Relaxed crystal structures

Th4P3S (R-3m), relaxed in r2SCAN:
{"group": "R-3m", "cell": {"a": 4.132, "c": 40.278}, "sites": [["Th", "6c", 0, 0, 0.1251], ["Th", "6c", 0, 0, 0.3757], ["P", "3a", 0, 0, 0], ["P", "6c", 0, 0, 0.249], ["S", "3b", 0, 0, 0.5]]}

Th4PS3 (Pm-3m), relaxed in r2SCAN:
{"group": "Pm-3m", "cell": {"a": 5.76}, "sites": [["Th", "1a", 0, 0, 0], ["Th", "3c", 0, 0.5, 0.5], ["P", "1b", 0.5, 0.5, 0.5], ["S", "3d", 0.5, 0, 0]]}

Th3PS2 (Immm), relaxed in r2SCAN:
{"group": "Immm", "cell": {"a": 4.091, "b": 5.772, "c": 12.223}, "sites": [["Th", "2a", 0, 0, 0], ["Th", "4i", 0, 0, 0.3351], ["P", "2d", 0.5, 0, 0.5], ["S", "4j", 0.5, 0, 0.166]]}
